Relaxed crystal structures

SiAsTe3 (R-3), relaxed in r2SCAN+rVV10:
{"group": "R-3", "cell": {"a": 6.965, "c": 21.224}, "sites": [["As", "6c", 0, 0, 0.1683], ["Si", "6c", 0, 0, 0.4463], ["Te", "18f", -0.0027, 0.346, 0.5873]]}

GeAsTe3 (R-3), relaxed in r2SCAN+rVV10:
{"group": "R-3", "cell": {"a": 7.033, "c": 21.095}, "sites": [["As", "6c", 0, 0, 0.1692], ["Ge", "6c", 0, 0, 0.4436], ["Te", "18f", -0.0051, 0.3535, 0.5885]]}
